Relaxed crystal structures

Ti2CO2 (P-6m2), relaxed in r2SCAN+rVV10:
{"group": "P-6m2", "cell": {"a": 3.027, "c": 7.472}, "sites": [["Ti", "2g", 0, 0, 0.1831], ["C", "1c", "1/3", "2/3", 0], ["O", "2i", "2/3", "1/3", 0.2972]]}

Ti2CO2 (C2/m), relaxed in r2SCAN+rVV10:
{"group": "C2/m", "cell": {"a": 10.111, "b": 3.855, "c": 6.171, "beta": 107.65}, "sites": [["Ti", "4i", 0.0186, 0, 0.7574], ["Ti", "4i", 0.215, 0.5, 0.6575], ["C", "4i", 0.1521, 0, 0.5474], ["O", "4i", 0.0509, 0.5, 0.7674], ["O", "4i", 0.8665, 0, 0.907]]}

Ti2CO2 (Pnnm), relaxed in r2SCAN+rVV10:
{"group": "Pnnm", "cell": {"a": 5.085, "b": 14.068, "c": 2.988}, "sites": [["Ti", "2a", 0, 0, 0], ["Ti", "2c", 0.5, 0, 0.5], ["Ti", "4g", 0.6726, 0.1796, 0], ["C", "4g", 0.8274, 0.0872, 0.5], ["O", "4g", 0.3485, 0.075, 0], ["O", "4g", 0.974, 0.2608, 0]]}

Ti2CO2 (Pmn21), relaxed in r2SCAN+rVV10:
{"group": "Pmn2_1", "cell": {"a": 2.991, "b": 62.076, "c": 4.411}, "sites": [["Ti", "2a", 0.5, 0.0123, 0.5], ["Ti", "2a", 0, 0.0369, -0.0001], ["Ti", "2a", 0.5, 0.0615, 0.4997], ["Ti", "2a", 0, 0.0861, -0.0008], ["Ti", "2a", 0.5, 0.1107, 0.4984], ["Ti", "2a", 0, 0.1353, -0.0041], ["Ti", "2a", 0.5, 0.1602, 0.4931], ["Ti", "2a", 0, 0.1841, 0.9762], ["C", "2a", 0.5, 0.0123, -0.0005], ["C", "2a", 0, 0.037, 0.4994], ["C", "2a", 0.5, 0.0616, -0.0006], ["C", "2a", 0, 0.0863, 0.4989], ["C", "2a", 0.5, 0.1109, -0.001], ["C", "2a", 0, 0.1356, 0.498], ["C", "2a", 0.5, 0.1603, -0.002], ["C", "2a", 0, 0.1853, 0.5126], ["Ti", "2a", 0, 0.2182, 0.3707], ["Ti", "2a", 0.5, 0.2559, 0.869], ["Ti", "2a", 0, 0.2933, 0.3649], ["Ti", "2a", 0.5, 0.331, 0.8642], ["Ti", "2a", 0, 0.3685, 0.3631], ["Ti", "2a", 0.5, 0.4061, 0.8627], ["Ti", "2a", 0, 0.4436, 0.3624], ["Ti", "2a", 0.5, 0.4812, 0.8623], ["O", "2a", 0.5, 0.2061, 0.0887], ["O", "2a", 0.5, 0.2304, 0.5764], ["O", "2a", 0, 0.2427, 1.0712], ["O", "2a", 0, 0.2691, 0.6415], ["O", "2a", 0.5, 0.2799, 0.1442], ["O", "2a", 0.5, 0.307, 0.5686], ["O", "2a", 0, 0.3172, 1.0687], ["O", "2a", 0, 0.3447, 0.6503], ["O", "2a", 0.5, 0.3547, 0.1507], ["O", "2a", 0.5, 0.3823, 0.5692], ["O", "2a", 0, 0.3923, 1.0693], ["O", "2a", 0, 0.4199, 0.652], ["O", "2a", 0.5, 0.4299, 0.1522], ["O", "2a", 0.5, 0.4574, 0.5697], ["O", "2a", 0, 0.4674, 1.0697], ["O", "2a", 0, 0.495, 0.6524]]}

Ti4CO4 (P-3), relaxed in r2SCAN+rVV10:
{"group": "P-3", "cell": {"a": 5.156, "c": 11.944}, "sites": [["C", "1a", 0, 0, 0], ["C", "2d", "1/3", "2/3", 0.0031], ["Ti", "6g", 0.3381, 0.0069, 0.0982], ["O", "6g", 0.6715, -0.0099, 0.2089], ["Ti", "2c", 0, 0, 0.3188], ["Ti", "2d", "1/3", "2/3", 0.3037], ["O", "6g", 0.3329, 0.9829, 0.4053], ["Ti", "2d", "1/3", "2/3", 0.5152]]}

Ti2CO2 (C2/m), relaxed in r2SCAN+rVV10:
{"group": "C2/m", "cell": {"a": 12.53, "b": 4.162, "c": 30.788, "beta": 93.03}, "sites": [["Ti", "4i", 0.1566, 0.5, -0.0015], ["Ti", "4i", 0.0184, 0.5, 0.0708], ["Ti", "4i", 0.196, 0, 0.0707], ["Ti", "4i", 0.3548, 0.5, 0.0672], ["Ti", "4i", 0.0406, 0, 0.1432], ["Ti", "4i", 0.358, 0, 0.1331], ["Ti", "4i", 0.0428, 0.5, 0.2083], ["Ti", "4i", 0.2024, 0, 0.2063], ["Ti", "4i", 0.3845, 0.5, 0.2088], ["Ti", "4i", 0.0455, 0, 0.2724], ["Ti", "4i", 0.2297, 0.5, 0.2818], ["Ti", "4i", 0.0729, 0.5, 0.3479], ["Ti", "4i", 0.2344, 0, 0.3467], ["Ti", "4i", 0.3909, 0.5, 0.3463], ["Ti", "4i", 0.236, 0.5, 0.4117], ["Ti", "4i", 0.4251, 0, 0.4245], ["C", "4i", 0.3578, 0, 0.0672], ["C", "4i", 0.0434, 0, 0.2078], ["C", "4i", 0.2318, 0.5, 0.3471], ["C", "4h", 0, 0.1684, 0.5], ["C", "8j", 0.2011, 0.167, 0.5027], ["C", "8j", 0.3995, 0.169, 0.4945], ["O", "4i", 0.1721, 0, 0.0017], ["O", "4i", 0.0253, 0, 0.0739], ["O", "4i", 0.1866, 0.5, 0.0677], ["O", "4i", 0.0286, 0.5, 0.1398], ["O", "4i", 0.1997, 0, 0.1387], ["O", "4i", 0.3706, 0.5, 0.1382], ["O", "4i", 0.2126, 0.5, 0.2111], ["O", "4i", 0.3738, 0, 0.2041], ["O", "4i", 0.0587, 0.5, 0.2773], ["O", "4i", 0.2162, 0, 0.2759], ["O", "4i", 0.3876, 0.5, 0.2764], ["O", "4i", 0.0633, 0, 0.342], ["O", "4i", 0.4027, 0, 0.3508], ["O", "4i", 0.0756, 0.5, 0.4116], ["O", "4i", 0.2559, 0, 0.4119], ["O", "4i", 0.4005, 0.5, 0.4108]]}

Ti2CO2 (Pmmn), relaxed in r2SCAN+rVV10:
{"group": "Pmmn", "origin": 2, "cell": {"a": 3.053, "b": 4.116, "c": 8.649}, "sites": [["Ti", "2a", 0.25, 0.25, 0.0871], ["Ti", "2a", 0.25, 0.25, 0.7112], ["C", "2b", 0.25, 0.75, 0.0858], ["O", "2b", 0.25, 0.75, 0.4045], ["O", "2b", 0.25, 0.75, 0.7542]]}

Ti2CO2 (Pmn21), relaxed in r2SCAN+rVV10:
{"group": "Pmn2_1", "cell": {"a": 3.017, "b": 31.271, "c": 4.359}, "sites": [["Ti", "2a", 0.5, 0.0246, 0.5003], ["Ti", "2a", 0, 0.0734, 1.0001], ["Ti", "2a", 0.5, 0.1231, 0.4993], ["Ti", "2a", 0, 0.1708, 0.9995], ["Ti", "2a", 0.5, 0.2275, 0.4667], ["C", "2a", 0.5, 0.0243, 1.0001], ["C", "2a", 0, 0.0737, 0.4999], ["C", "2a", 0.5, 0.122, 0.9999], ["C", "2a", 0, 0.1726, 0.4988], ["Ti", "2a", 0, 0.3138, 0.4091], ["Ti", "2a", 0.5, 0.3875, 0.9119], ["Ti", "2a", 0, 0.4628, 0.4133], ["O", "2a", 0.5, 0.2109, 0.0265], ["O", "2a", 0, 0.2571, 0.6296], ["O", "2a", 0.5, 0.2854, 0.2284], ["O", "2a", 0.5, 0.3391, 0.6514], ["O", "2a", 0, 0.3609, 0.1397], ["O", "2a", 0, 0.4146, 0.7119], ["O", "2a", 0.5, 0.4356, 0.2132], ["O", "2a", 0.5, 0.4897, 0.6357]]}

Ti2CO2 (C2/c), relaxed in r2SCAN+rVV10:
{"group": "I2/a", "cell": {"a": 7.218, "b": 5.292, "c": 5.575, "beta": 95.33}, "sites": [["Ti", "8f", 0.3493, 0.0096, 0.2798], ["O", "8f", 0.4003, 0.841, 0.6575], ["C", "4e", 0.25, 0.297, 0.5]]}

Ti2CO2 (P21/m), relaxed in r2SCAN+rVV10:
{"group": "P2_1/m", "cell": {"a": 5.072, "b": 2.988, "c": 55.338, "beta": 88.14}, "sites": [["Ti", "2e", 0.5755, 0.25, 0.0229], ["Ti", "2e", 0.0756, 0.75, 0.0229], ["Ti", "2e", 0.2269, 0.25, 0.0688], ["Ti", "2e", 0.7267, 0.75, 0.0688], ["Ti", "2e", 0.8782, 0.25, 0.1147], ["Ti", "2e", 0.3781, 0.75, 0.1148], ["Ti", "2e", 0.5315, 0.25, 0.1618], ["Ti", "2e", 0.0286, 0.75, 0.1601], ["Ti", "2e", 0.1782, 0.25, 0.2064], ["Ti", "2e", 0.6692, 0.75, 0.2432], ["Ti", "2e", 0.1568, 0.25, 0.2835], ["Ti", "2e", 0.6442, 0.75, 0.3212], ["Ti", "2e", 0.13, 0.25, 0.3616], ["Ti", "2e", 0.6163, 0.75, 0.3993], ["Ti", "2e", 0.1028, 0.25, 0.4396], ["Ti", "2e", 0.5892, 0.75, 0.4768], ["C", "2e", 0.2501, 0.25, 0], ["C", "2e", 0.9013, 0.25, 0.0459], ["C", "2e", 0.4012, 0.75, 0.0459], ["C", "2e", 0.5529, 0.25, 0.0918], ["C", "2e", 0.0524, 0.75, 0.0918], ["C", "2e", 0.2063, 0.25, 0.1375], ["C", "2e", 0.7029, 0.75, 0.1379], ["C", "2e", 0.3458, 0.75, 0.1831], ["O", "2e", 0.873, 0.25, 0.1797], ["O", "2e", 0.4715, 0.25, 0.2271], ["O", "2e", 0.969, 0.75, 0.2215], ["O", "2e", 0.3018, 0.75, 0.2664], ["O", "2e", 0.806, 0.25, 0.2603], ["O", "2e", 0.4405, 0.25, 0.3049], ["O", "2e", 0.9431, 0.75, 0.2998], ["O", "2e", 0.2717, 0.75, 0.3445], ["O", "2e", 0.7741, 0.25, 0.3383], ["O", "2e", 0.4134, 0.25, 0.3829], ["O", "2e", 0.9145, 0.75, 0.3779], ["O", "2e", 0.2456, 0.75, 0.4224], ["O", "2e", 0.7462, 0.25, 0.4165], ["O", "2e", 0.3826, 0.25, 0.4609], ["O", "2e", 0.8928, 0.75, 0.4563], ["O", "2e", 0.6988, 0.25, 0.4952]]}

Ti5CO5 (C2/m), relaxed in r2SCAN+rVV10:
{"group": "C2/m", "cell": {"a": 9.5, "b": 4.165, "c": 5.928, "beta": 108.51}, "sites": [["Ti", "4i", 0.1492, 0.5, 0.328], ["Ti", "4i", 0.1556, 0.5, 0.8208], ["Ti", "2c", 0, 0, 0.5], ["C", "2d", 0, 0.5, 0.5], ["O", "2b", 0, 0.5, 0], ["O", "4i", 0.1724, 0, 0.3417], ["O", "4i", 0.1758, 0, 0.8308]]}

Ti2CO2 (Cmmm), relaxed in r2SCAN+rVV10:
{"group": "Cmmm", "cell": {"a": 6.552, "b": 15.295, "c": 3.009}, "sites": [["Ti", "4g", 0.2588, 0, 0], ["Ti", "4i", 0, 0.1531, 0], ["Ti", "4j", 0, 0.3639, 0.5], ["C", "2c", 0.5, 0, 0.5], ["C", "4j", 0, 0.0457, 0.5], ["O", "4j", 0, 0.2292, 0.5], ["O", "8p", 0.1965, 0.361, 0]]}

Ti2CO2 (Cm), relaxed in r2SCAN+rVV10:
{"group": "Cm", "cell": {"a": 9.708, "b": 4.1, "c": 9.474, "beta": 120.21}, "sites": [["Ti", "2a", 0.5, 0, 0.228], ["Ti", "2a", 0.7655, 0.5, 0.3389], ["Ti", "2a", 0.0048, 0, 0.4423], ["Ti", "2a", 0.2239, 0.5, 0.6672], ["Ti", "2a", 0.4585, 0, 0.8075], ["Ti", "2a", 0.7149, 0.5, 0.8958], ["C", "2a", 0.2029, 0, 0.6794], ["C", "2a", 1.003, 0.5, 0.4503], ["C", "2a", 0.2684, 0, 0.5737], ["O", "2a", -0.0554, 0.5, -0.0018], ["O", "2a", 0.271, 0, 0.1315], ["O", "2a", 0.5191, 0.5, 0.2391], ["O", "2a", 0.7527, 0, 0.3308], ["O", "2a", 0.4751, 0.5, 0.8091], ["O", "2a", 0.6856, 0, 0.8625]]}

Ti3CO3 (C2/m), relaxed in r2SCAN+rVV10:
{"group": "C2/m", "cell": {"a": 9.575, "b": 4.109, "c": 8.22, "beta": 114.37}, "sites": [["Ti", "4i", 0.1091, 0, 0.188], ["Ti", "4i", 0.121, 0, 0.6738], ["Ti", "4i", 0.3646, 0, 0.0661], ["C", "4i", 0.1271, 0, 0.9345], ["O", "4i", 0.0955, 0, 0.4242], ["O", "4i", 0.3495, 0, 0.3054], ["O", "4i", 0.3798, 0, 0.8121]]}
